Relaxed structures from a DFT study of these cases:
- an O vacancy near the interface of amorphous Al2O3 on amorphous InGaZn4O7
- an O vacancy with added 2 F near the interface of amorphous Al2O3 on amorphous InGaZn4O7

They can include metastable forms and reference structures, such as a clean host or a free molecule. Learned potentials proposed many of the starting structures, and made any amorphous part.

A periodic cell (Al52F2Ga11In11O154Zn44), relaxed in r2SCAN:
274
Lattice="11 0 0 0 11 0 0 0 25.5228" pbc="T T T"
Al 3.619 1.353 0.052
Zn 3.571 4.399 0.051
Zn 0.544 1.318 0.199
O 5.525 3.903 0.172
O 8.553 7.748 0.168
Al 10.675 4.577 0.355
Zn 2.239 6.971 0.384
Zn 10.508 7.904 0.434
Zn 5.084 8.638 0.386
Ga 6.646 0.501 0.51
O 7 9.729 0.583
In 7.551 5.81 0.664
O 3.204 8.841 0.791
Zn 8.619 2.303 1.426
O 2.987 5.599 1.441
O 6.009 7.195 1.431
O 3.955 1.877 1.706
O 10.419 1.548 1.832
O 6.88 1.364 2.118
O 7.758 3.983 2.063
O 10.845 4.468 2.144
O 0.872 7.597 2.076
In 7.746 8.447 2.12
In 5.7 3.19 2.275
Zn 4.461 6.511 2.38
Zn 1.35 5.694 2.579
O 8.704 6.599 2.564
Zn 2.357 8.893 2.632
Zn 10.719 10.886 2.796
Ga 3.048 0.943 3.043
O 9.538 9.355 2.953
O 1.67 10.674 3.025
Zn 0.337 2.766 3.158
O 4.867 4.872 3.324
Zn 10.475 7.664 3.508
In 8.948 4.81 3.634
O 3.794 7.9 3.611
O 6.954 9.573 3.657
Zn 6.324 0.608 3.838
O 2.162 2.425 3.797
O 4.414 10.966 3.783
O 5.487 2.499 4.371
O 1.948 5.446 4.438
Zn 5.257 8.948 4.431
Ga 8.65 10.003 4.609
O 10.203 3.351 4.698
In 3.428 3.832 4.668
O 10.284 0.15 4.787
Zn 5.733 5.753 4.832
O 0.924 8.352 4.814
O 9.956 6.29 5.038
Zn 2.605 7.278 5.055
Zn 1.017 10.299 5.215
O 7.561 5.008 5.258
O 7.673 0.432 5.353
Zn 4.32 0.552 5.648
O 6.357 7.382 5.566
In 0.38 4.803 5.745
O 8.921 8.63 5.813
Zn 9.456 1.577 5.893
Ga 8.128 6.843 5.91
O 2.467 0.247 6.115
O 4.66 4.646 6.091
In 6.468 3.235 6.162
O 5.037 9.758 6.188
O 1.856 3.575 6.638
In 10.766 7.926 6.577
O 3.282 7.7 6.8
Zn 6.633 10.796 6.896
O 5.416 1.464 6.991
Zn 1.563 1.639 6.988
O 8.252 2.501 7.113
Zn 5.371 8.159 7.246
Zn 2.896 9.601 7.313
O 0.584 6.146 7.419
O 0.817 9.497 7.378
O 10.745 1.478 7.559
O 8.741 6.852 7.726
Zn 4.715 5.116 7.967
O 6.287 4.035 8.197
Zn 2.372 6.772 8.187
O 6.727 9.623 8.416
Zn 4.292 1.163 8.54
Zn 9.778 2.858 8.542
Ga 2.025 3.807 8.504
O 5.611 6.755 8.527
Zn 0.082 10.821 8.564
Zn 7.099 2.357 8.748
O 2.598 2.079 8.829
Zn 7.328 5.59 8.873
Zn 10.261 5.712 8.92
O 3.88 10.279 8.858
O 3.139 5.117 9.097
In 8.304 8.493 9.095
O 0.446 3.972 9.411
O 8.844 4.441 9.367
O 9.548 10.088 9.606
O 5.789 1.409 9.847
O 2.374 7.69 9.821
O 8.65 2.006 10.063
Zn 5.671 10.266 10.131
O 10.456 7.118 10.234
O 1.197 10.937 10.186
O 7.531 7.054 10.387
Zn 5.519 7.256 10.387
In 2.864 9.587 10.601
Ga 8.584 0.31 10.744
In 2.2 1.648 10.928
Ga 1.106 7.201 11.026
Ga 8.477 3.651 11.131
Ga 5.418 2.534 11.241
Zn 3.474 5.099 11.197
O 4.747 8.804 11.227
O 6.654 3.945 11.298
Zn 10.832 9.852 11.278
O 7.23 10.28 11.298
O 3.705 3.186 11.361
Zn 0.413 4.378 11.351
O 3.788 0.355 11.58
Zn 8.969 6.972 11.685
O 9.642 4.956 11.881
O 4.924 6.127 11.947
O 1.209 8.73 12.016
O 9.823 0.253 12.108
O 1.712 5.728 12.052
O 0.785 2.661 12.186
Zn 6.475 5.314 12.741
O 9.399 8.618 12.653
O 8.593 2.557 12.799
F 5.754 1.829 12.923
Ga 10.282 1.774 12.938
F 1.752 0.131 12.955
Zn 4.707 7.844 12.976
Zn 7.75 9.613 13.04
Al 3.454 0.275 13.306
O 7.94 6.333 13.566
Zn 0.015 8.588 13.668
Zn 9.701 5.538 13.762
O 2.985 7.515 13.878
Al 2.049 6.03 13.999
Zn 1.701 2.651 14.134
Zn 4.626 3.113 14.131
O 6.26 8.371 14.095
O 3.36 1.702 14.238
O 2.79 4.393 14.21
O 0.253 6.634 14.281
O 4.068 9.955 14.341
O 6.415 4.126 14.401
O 0.068 1.496 14.54
Ga 8.021 3.119 14.486
O 7.19 10.63 14.621
O 9.714 3.908 14.745
O 1.149 9.587 14.907
Al 7.513 7.385 14.96
Al 2.778 8.857 14.99
Al 5.705 9.827 15.22
Al 0.325 0.067 15.52
O 8.996 7.891 15.818
O 7.88 1.922 15.881
Al 8.085 0.202 15.984
O 4.382 5.714 15.998
O 1.899 6.027 15.987
O 9.699 10.479 15.973
O 4.643 3.282 16.144
Al 3.016 4.446 16.099
Al 5.946 4.835 16.083
Al 0.278 6.714 16.127
O 1.423 3.323 16.186
Al 10.674 3.825 16.202
O 6.833 6.421 16.25
O 5.299 0.196 16.54
O 3.152 8.396 16.629
O 6.252 8.915 16.681
O 10.206 5.496 16.788
Al 9.728 8.992 16.95
O 0.973 0.576 16.988
O 7.464 4.193 16.996
Al 4.854 1.815 17.104
O 0.323 8.204 17.104
O 9.88 2.875 17.364
Al 3.493 6.504 17.386
Al 1.603 2.059 17.493
Al 7.975 2.555 17.613
Al 8.587 5.415 17.619
O 7.695 -0.001 17.74
Al 6.398 7.483 17.794
O 3.28 1.601 17.917
O 3.07 4.707 17.901
Al 1.904 8.659 17.887
Al 6.031 10.249 17.957
O 6.166 2.379 18.22
O 5.007 6.56 18.431
O 7.753 6.625 18.609
O 2.404 7.177 18.639
O 9.472 9.438 18.666
O 2.207 10.075 18.843
O 1.102 2.949 18.929
O 5.957 8.839 19.084
Al 8.901 0.127 19.248
Al 3.3 0.406 19.24
O 8.757 1.895 19.164
Al 10.192 3.072 19.17
O 9.139 4.572 19.17
O 5.059 0.163 19.308
Al 2.501 4.183 19.464
Al 5.724 3.11 19.746
O 3.925 3.107 20.111
O 6.432 4.702 20.083
O 1.133 5.283 20.082
Al 5.176 5.947 20.078
O 0.731 8.424 20.132
Al 9.998 8.509 20.062
Al 8.153 5.641 20.198
O 10.669 0.257 20.27
Al 2.021 6.951 20.348
Al 1.177 10.161 20.428
O 9.342 6.996 20.484
O 3.56 5.583 20.644
Al 5.023 8.655 20.576
O 7.729 10.787 20.572
Al 6.079 0.347 20.839
O 2.438 0.45 20.801
O 10.548 3.02 20.979
O 3.295 8.339 20.987
O 5.884 2.065 21.162
O 5.845 7.17 21.192
Al 0.583 4.359 21.447
Al 10.741 1.412 21.694
O 9.522 9.194 21.651
O 5.274 10.003 21.662
Al 4.225 2.637 21.861
O 2.195 3.748 22.07
O 8.356 5.568 22.056
O 1.821 6.639 22.152
Al 9.028 7.314 22.204
Al 8.385 10.475 22.241
O 0.947 10.074 22.365
O 9.221 1.12 22.529
Al 3.283 5.337 22.522
Al 2.346 0.321 22.596
O 3.95 1.154 22.795
O 4.71 4.088 22.82
Al 2.964 8.074 22.762
O 6.83 0.314 23.027
O 1.058 1.609 22.967
O 10.783 4.817 22.976
O 7.621 7.962 23
Al 5.967 7.228 23.087
O 4.203 6.832 23.167
O 10.432 7.501 23.295
O 7.549 3.38 23.397
Al 8.953 4.583 23.352
Al 10.613 9.319 23.385
Al 5.066 10.574 23.396
O 3.25 9.848 23.499
Al 7.891 1.659 23.557
Al 0.813 6.358 23.674
Al 1.643 3.261 23.798
O 8.963 9.947 23.909
Al 6.038 4.223 23.999
O 2.273 5.095 24.102
O 5.743 8.869 24.101
O 6.53 5.888 24.208
O 1.93 7.868 24.24
Al 7.692 8.893 24.561
O 3.027 2.745 24.772
Al 2.12 9.573 25.026
O 5.044 0.412 25.098
O 0.392 3.157 25.123
O 9.066 4.728 25.134
O 0.295 9.55 25.099
O 8.019 1.481 25.283
O 0.332 6.143 25.437
O 2.177 0.324 25.519

A periodic cell (Al52F2Ga11In11O154Zn44), relaxed in r2SCAN:
274
Lattice="11 0 0 0 11 0 0 0 25.5228" pbc="T T T"
O 2.177 0.321 0.008
Al 3.62 1.352 0.056
Zn 3.564 4.39 0.054
Zn 0.551 1.324 0.208
O 5.515 3.886 0.172
O 8.564 7.757 0.175
Al 10.679 4.577 0.353
Zn 2.25 6.966 0.379
Zn 10.518 7.907 0.448
Zn 5.09 8.64 0.387
Ga 6.648 0.502 0.515
O 7.004 9.731 0.585
In 7.566 5.821 0.667
O 3.208 8.841 0.795
Zn 8.625 2.302 1.429
O 2.993 5.6 1.446
O 6.016 7.202 1.433
O 3.959 1.876 1.71
O 10.429 1.553 1.842
O 6.885 1.364 2.123
O 7.771 3.986 2.061
O 10.853 4.47 2.143
O 0.875 7.604 2.093
In 7.753 8.457 2.127
In 5.713 3.198 2.273
Zn 4.466 6.521 2.384
Zn 1.352 5.7 2.584
O 8.701 6.603 2.565
Zn 2.369 8.895 2.636
Zn 10.729 10.894 2.808
O 9.548 9.365 2.963
O 1.682 10.677 3.047
Ga 3.06 0.949 3.053
Zn 0.345 2.775 3.168
O 4.88 4.883 3.322
Zn 10.488 7.68 3.533
In 8.956 4.818 3.638
O 3.807 7.91 3.624
O 6.964 9.585 3.666
O 2.171 2.427 3.812
O 4.421 10.975 3.807
Zn 6.333 0.625 3.856
O 5.513 2.519 4.368
O 1.956 5.455 4.445
Zn 5.276 8.953 4.455
Ga 8.66 10.017 4.618
O 10.215 3.362 4.705
In 3.443 3.843 4.659
O 10.3 0.163 4.804
Zn 5.746 5.759 4.837
O 0.94 8.373 4.844
O 9.968 6.301 5.038
Zn 2.619 7.288 5.07
Zn 1.041 10.319 5.213
O 7.573 5.021 5.263
O 7.685 0.44 5.373
O 6.368 7.39 5.576
Zn 4.322 0.537 5.67
In 0.389 4.814 5.753
O 8.945 8.637 5.807
Zn 9.465 1.577 5.921
Ga 8.144 6.859 5.914
O 4.651 4.668 6.089
O 2.472 0.242 6.164
In 6.478 3.243 6.168
O 5.068 9.763 6.221
In 10.78 7.95 6.601
O 1.854 3.575 6.665
O 3.288 7.715 6.818
Zn 6.659 10.809 6.937
O 5.415 1.472 6.98
Zn 1.567 1.65 7.008
O 8.265 2.514 7.13
Zn 5.403 8.165 7.26
O 0.585 6.156 7.424
Zn 2.896 9.6 7.365
O 0.825 9.495 7.457
O 10.763 1.475 7.599
O 8.736 6.882 7.737
Zn 4.694 5.132 7.97
O 6.283 4.085 8.168
Zn 2.37 6.779 8.195
O 6.801 9.614 8.448
Zn 4.303 1.194 8.536
Ga 2 3.823 8.526
Zn 9.784 2.871 8.561
O 5.576 6.781 8.561
Zn 0.112 10.838 8.634
Zn 7.12 2.454 8.791
Zn 7.304 5.668 8.846
O 2.639 2.133 8.918
Zn 10.22 5.711 8.911
O 3.891 10.303 8.913
O 3.131 5.121 9.123
In 8.415 8.518 9.179
O 8.77 4.467 9.345
O 0.402 4.005 9.395
O 9.59 10.162 9.715
O 5.829 1.428 9.797
O 2.352 7.693 9.831
O 8.672 2.054 10.097
Zn 5.713 10.292 10.1
O 10.381 7.168 10.178
O 1.285 10.987 10.244
O 7.514 7.107 10.429
Zn 5.52 7.351 10.403
In 2.844 9.573 10.629
Ga 8.614 0.381 10.835
In 2.279 1.697 11.016
Ga 1.026 7.221 10.992
Ga 8.431 3.685 11.113
Zn 3.473 5.157 11.193
Ga 5.344 2.31 11.335
O 4.714 8.891 11.293
O 6.597 3.789 11.379
Zn 0.411 4.361 11.368
Zn 10.888 10.06 11.431
O 7.203 10.403 11.355
O 3.772 3.275 11.599
O 4.111 0.671 11.663
Zn 8.965 6.964 11.738
O 9.621 4.972 11.814
O 4.949 6.174 11.921
O 1.677 5.756 12.012
O 1.147 8.735 11.989
O 9.825 0.431 12.216
O 0.812 2.651 12.164
Zn 6.473 5.296 12.688
O 9.351 8.646 12.661
F 2.048 10.933 12.803
O 8.578 2.704 12.901
Zn 4.7 7.825 13.013
Zn 7.713 9.599 13.035
Ga 10.284 1.987 13.136
F 5.996 1.728 13.166
Al 3.639 0.321 13.344
O 7.978 6.217 13.598
Zn 10.982 8.589 13.658
Zn 9.671 5.294 13.771
O 2.962 7.494 13.869
Zn 4.353 3.359 13.956
Al 1.945 6.044 13.996
O 6.3 8.33 14.099
O 3.379 1.737 14.246
Zn 1.656 2.664 14.189
Ga 7.325 2.651 14.203
O 2.729 4.436 14.218
O 0.178 6.679 14.202
O 6.194 4.129 14.333
O 10.577 3.769 14.389
O 4.121 9.931 14.358
O 0.244 1.28 14.486
O 7.181 10.63 14.621
Al 7.544 7.316 14.95
O 1.164 9.542 14.913
Al 2.788 8.834 14.98
Al 5.729 9.792 15.244
Al 0.347 10.979 15.583
O 7.846 1.901 15.79
O 9.015 7.835 15.833
Al 8.098 0.175 15.983
O 4.323 5.74 16.007
O 1.757 5.976 15.953
Al 0.146 6.724 16.034
O 9.69 10.428 15.976
Al 10.787 3.802 16.112
Al 2.963 4.46 16.134
Al 5.864 4.808 16.072
O 4.601 3.3 16.155
O 6.809 6.39 16.238
O 1.518 3.245 16.256
O 5.301 0.181 16.546
O 10.075 5.43 16.579
O 3.141 8.363 16.625
O 6.287 8.908 16.697
O 7.393 4.163 16.953
Al 9.703 8.959 16.976
O 0.913 0.517 17.08
Al 4.83 1.815 17.076
O 0.29 8.162 17.112
O 9.876 2.888 17.248
Al 3.507 6.515 17.428
Al 1.61 1.994 17.532
Al 7.973 2.557 17.54
Al 8.526 5.392 17.527
O 7.706 0.006 17.728
Al 6.404 7.475 17.799
O 3.285 1.549 17.931
O 3.054 4.747 17.926
Al 1.879 8.633 17.873
Al 6.045 10.253 17.972
O 6.165 2.346 18.195
O 5.02 6.558 18.448
O 7.77 6.616 18.572
O 2.409 7.185 18.658
O 9.458 9.433 18.676
O 2.219 10.033 18.849
O 1.095 2.943 18.928
O 8.789 1.901 19.086
Al 10.2 3.085 19.1
O 9.147 4.575 19.083
O 5.974 8.83 19.089
Al 8.92 0.138 19.236
Al 3.318 0.355 19.246
O 5.075 0.14 19.328
Al 2.498 4.188 19.476
Al 5.73 3.097 19.714
O 3.932 3.112 20.1
O 6.446 4.691 20.056
O 1.127 5.289 20.085
Al 5.185 5.931 20.092
O 0.722 8.415 20.143
Al 9.994 8.505 20.065
Al 8.176 5.626 20.152
O 10.669 0.253 20.268
Al 2.018 6.954 20.358
Al 1.177 10.149 20.428
O 9.338 6.989 20.471
Al 5.033 8.646 20.58
O 7.746 10.814 20.564
O 3.563 5.582 20.653
O 2.44 0.433 20.793
Al 6.092 0.346 20.857
O 10.523 3.032 20.944
O 3.304 8.339 20.996
O 5.895 2.07 21.146
O 5.849 7.159 21.201
Al 0.567 4.355 21.437
O 9.512 9.186 21.649
Al 10.736 1.43 21.671
O 5.293 9.99 21.67
Al 4.245 2.635 21.847
O 8.364 5.546 22.029
O 2.185 3.755 22.061
O 1.826 6.641 22.159
Al 9.024 7.296 22.195
Al 8.399 10.487 22.232
O 0.951 10.063 22.365
O 9.228 1.131 22.528
Al 3.281 5.334 22.524
Al 2.347 0.32 22.587
O 3.956 1.151 22.778
O 4.71 4.084 22.82
Al 2.97 8.073 22.767
O 1.058 1.612 22.945
O 6.834 0.323 23.013
O 10.782 4.809 22.976
O 7.629 7.936 23.015
Al 5.97 7.219 23.094
O 4.205 6.828 23.178
Al 8.949 4.58 23.346
O 10.432 7.493 23.285
O 7.547 3.378 23.403
Al 10.614 9.311 23.382
Al 5.069 10.571 23.396
O 3.254 9.851 23.504
Al 7.898 1.66 23.561
Al 0.812 6.355 23.674
Al 1.64 3.259 23.787
O 8.963 9.949 23.901
Al 6.035 4.216 24.006
O 2.273 5.089 24.104
O 5.752 8.869 24.103
O 6.533 5.879 24.217
O 1.933 7.868 24.244
Al 7.699 8.891 24.561
O 3.02 2.736 24.767
Al 2.12 9.573 25.028
O 5.048 0.416 25.096
O 0.391 3.155 25.119
O 9.071 4.733 25.129
O 0.295 9.546 25.097
O 8.025 1.476 25.286
O 0.338 6.146 25.441

A periodic cell (Al52F2Ga11In11O154Zn44), relaxed in r2SCAN:
274
Lattice="11 0 0 0 11 0 0 0 25.5228" pbc="T T T"
Al 3.607 1.343 0.043
Zn 3.544 4.388 0.049
Zn 0.54 1.321 0.186
O 5.501 3.894 0.175
O 8.553 7.744 0.17
Al 10.67 4.575 0.364
Zn 2.237 6.959 0.395
Zn 5.074 8.623 0.38
Ga 6.643 0.492 0.487
Zn 10.507 7.906 0.47
O 6.992 9.722 0.579
In 7.552 5.81 0.67
O 3.196 8.832 0.797
Zn 8.612 2.298 1.421
O 5.994 7.187 1.431
O 2.986 5.586 1.457
O 3.944 1.864 1.698
O 10.421 1.562 1.825
O 6.859 1.359 2.097
O 7.746 3.963 2.076
O 0.862 7.59 2.12
In 7.74 8.441 2.114
O 10.841 4.465 2.16
In 5.677 3.182 2.251
Zn 4.466 6.485 2.397
Zn 1.35 5.694 2.606
O 8.657 6.585 2.563
Zn 2.371 8.883 2.641
Zn 10.741 10.888 2.753
O 9.541 9.384 2.882
O 1.674 10.666 3.029
Ga 3.049 0.942 3.051
Zn 0.349 2.754 3.166
O 4.879 4.858 3.375
In 8.968 4.801 3.625
Zn 10.467 7.713 3.572
O 3.803 7.879 3.621
O 6.948 9.568 3.658
Zn 6.287 0.535 3.764
O 2.173 2.427 3.804
O 4.389 10.925 3.782
O 5.402 2.434 4.334
O 1.991 5.427 4.458
Zn 5.267 8.898 4.456
Ga 8.673 10.055 4.546
O 10.219 3.321 4.724
In 3.449 3.811 4.723
O 10.302 0.171 4.763
Zn 5.787 5.723 4.857
O 0.944 8.358 4.864
O 9.979 6.233 5.003
Zn 2.613 7.274 5.073
Zn 1.026 10.316 5.197
O 7.695 0.51 5.281
O 7.584 4.939 5.272
O 6.402 7.341 5.604
O 9.007 8.589 5.589
Zn 4.342 0.52 5.662
In 0.406 4.798 5.75
Zn 9.501 1.629 5.876
Ga 8.19 6.861 5.906
In 6.512 3.103 6.002
O 2.475 0.265 6.113
O 4.819 4.507 6.164
O 5.068 9.754 6.181
O 1.908 3.566 6.635
In 10.761 7.949 6.628
O 3.333 7.668 6.804
Zn 6.725 10.749 6.833
O 5.501 1.438 7.024
Zn 1.587 1.634 7.036
O 8.202 2.558 7.127
Zn 5.542 8.212 7.321
Zn 2.875 9.556 7.263
O 0.637 6.14 7.405
O 0.797 9.534 7.418
O 10.738 1.53 7.562
O 8.953 6.999 7.662
Zn 4.714 5.156 7.956
Zn 2.376 6.803 8.196
O 6.963 9.45 8.168
Zn 4.331 1.026 8.55
Ga 2.015 3.83 8.505
Zn 9.771 2.907 8.568
O 5.648 6.732 8.591
Zn 0.102 10.868 8.621
Zn 7.068 2.185 8.658
O 3.796 10.226 8.8
O 2.694 2.142 8.879
O 5.938 3.899 8.862
Zn 10.216 5.763 8.867
O 3.124 5.143 9.098
Zn 7.167 5.562 9.221
In 8.473 8.538 9.183
O 8.774 4.515 9.297
O 0.41 4 9.379
O 9.599 10.223 9.719
O 5.732 1.46 9.931
O 2.393 7.658 9.87
O 8.606 2.086 10.077
O 1.265 0.049 10.212
O 10.389 7.22 10.159
Zn 5.562 7.512 10.393
Ga 5.401 3.196 10.543
O 7.542 7.163 10.462
In 2.857 9.599 10.557
Ga 8.654 0.418 10.85
In 2.285 1.75 10.974
Ga 1.011 7.289 11.006
Zn 5.54 10.785 11.044
Ga 8.508 3.721 11.128
Zn 3.394 5.337 11.169
O 4.733 8.944 11.34
O 6.743 4.127 11.402
Zn 0.437 4.398 11.352
O 7.314 10.356 11.407
O 3.816 3.381 11.458
Zn 10.97 10.181 11.492
O 3.788 0.39 11.683
O 9.664 5.035 11.805
Zn 8.999 7.022 11.76
O 4.938 6.244 11.886
O 1.645 5.815 12.031
O 1.21 8.806 11.987
O 9.839 0.508 12.241
O 0.832 2.694 12.158
O 9.439 8.697 12.661
Zn 6.461 5.473 12.793
O 8.579 2.771 12.898
F 1.725 0.101 12.959
Zn 4.657 7.859 13.024
Zn 7.827 9.611 13.123
F 5.942 1.752 13.233
Ga 10.287 2.061 13.169
Al 3.379 0.285 13.403
O 8.011 6.324 13.627
Zn 4.388 3.319 13.725
Zn 0.051 8.625 13.674
Zn 9.672 5.362 13.782
O 2.944 7.508 13.901
Al 1.949 6.046 14.022
O 6.26 8.354 14.109
O 3.332 1.787 14.18
Ga 7.264 2.64 14.163
Zn 1.641 2.729 14.19
O 2.784 4.457 14.184
O 0.192 6.726 14.232
O 6.186 4.175 14.308
O 10.623 3.855 14.361
O 4.044 9.955 14.389
O 0.151 1.395 14.599
O 7.184 10.618 14.642
Al 7.508 7.374 14.998
Al 2.772 8.822 15.038
O 1.171 9.582 14.965
Al 5.693 9.823 15.243
Al 0.334 0.029 15.611
O 7.837 1.917 15.771
O 8.963 7.889 15.87
Al 8.097 0.196 15.992
Al 5.858 4.797 16.048
O 4.333 5.751 16.016
O 1.769 5.957 15.957
O 9.691 10.454 15.996
O 4.611 3.297 16.139
Al 10.793 3.813 16.095
Al 3.021 4.433 16.109
Al 0.171 6.718 16.06
O 1.531 3.263 16.248
O 6.811 6.387 16.256
O 5.292 0.193 16.54
O 10.062 5.446 16.567
O 3.129 8.345 16.667
O 6.225 8.901 16.692
O 7.384 4.169 16.943
Al 9.704 8.981 16.989
O 0.919 0.533 17.11
Al 4.837 1.83 17.073
O 0.282 8.159 17.125
O 9.878 2.906 17.231
Al 3.496 6.498 17.437
Al 1.618 2.018 17.53
Al 7.976 2.577 17.521
Al 8.499 5.417 17.507
O 7.693 10.991 17.728
Al 6.383 7.479 17.809
O 3.289 1.561 17.93
O 3.07 4.728 17.921
Al 1.863 8.618 17.913
Al 6.029 10.251 17.965
O 6.17 2.347 18.197
O 5 6.572 18.47
O 7.75 6.621 18.585
O 2.386 7.154 18.668
O 9.461 9.444 18.688
O 1.091 2.955 18.926
O 2.219 10.031 18.86
O 8.794 1.901 19.061
Al 10.196 3.095 19.086
O 9.135 4.58 19.067
O 5.978 8.838 19.097
Al 8.911 0.142 19.233
Al 3.308 0.366 19.244
O 5.064 0.141 19.321
Al 2.495 4.188 19.473
Al 5.726 3.093 19.715
O 3.926 3.106 20.106
O 6.439 4.686 20.063
O 1.121 5.285 20.091
Al 8.171 5.625 20.145
Al 5.177 5.926 20.1
O 0.72 8.419 20.138
Al 9.99 8.504 20.069
O 10.664 0.255 20.276
Al 2.011 6.943 20.369
Al 1.169 10.155 20.432
O 9.341 6.984 20.471
Al 5.026 8.64 20.578
O 7.743 10.82 20.566
O 3.555 5.573 20.661
Al 6.083 0.34 20.842
O 2.432 0.44 20.797
O 10.509 3.034 20.937
O 3.298 8.328 21
O 5.889 2.062 21.148
O 5.841 7.155 21.206
Al 0.556 4.351 21.439
Al 10.724 1.435 21.668
O 9.507 9.182 21.653
O 5.286 9.988 21.665
Al 4.24 2.626 21.848
O 8.361 5.542 22.028
O 2.172 3.752 22.066
O 1.816 6.637 22.166
Al 9.019 7.29 22.194
Al 8.393 10.485 22.233
O 0.946 10.056 22.372
O 9.219 1.131 22.528
Al 3.271 5.326 22.527
Al 2.335 0.317 22.591
O 3.946 1.145 22.784
O 4.699 4.075 22.824
Al 2.964 8.065 22.772
O 6.828 0.314 23.022
O 1.042 1.61 22.95
O 10.774 4.801 22.983
O 7.623 7.931 23.012
Al 5.963 7.214 23.092
O 4.198 6.818 23.183
O 10.424 7.486 23.288
O 7.536 3.377 23.405
Al 8.94 4.579 23.351
Al 10.605 9.303 23.386
Al 5.06 10.564 23.39
O 3.248 9.84 23.503
Al 7.887 1.659 23.553
Al 0.804 6.352 23.682
Al 1.627 3.259 23.787
O 8.957 9.945 23.903
Al 6.025 4.214 24.004
O 2.262 5.087 24.11
O 5.742 8.86 24.099
O 6.529 5.874 24.215
O 1.927 7.858 24.251
Al 7.693 8.882 24.557
O 3.008 2.732 24.764
Al 2.111 9.562 25.027
O 5.036 0.407 25.088
O 0.386 3.158 25.125
O 9.061 4.722 25.139
O 0.285 9.535 25.104
O 8.022 1.473 25.278
O 2.164 0.314 25.514
O 0.328 6.144 25.453
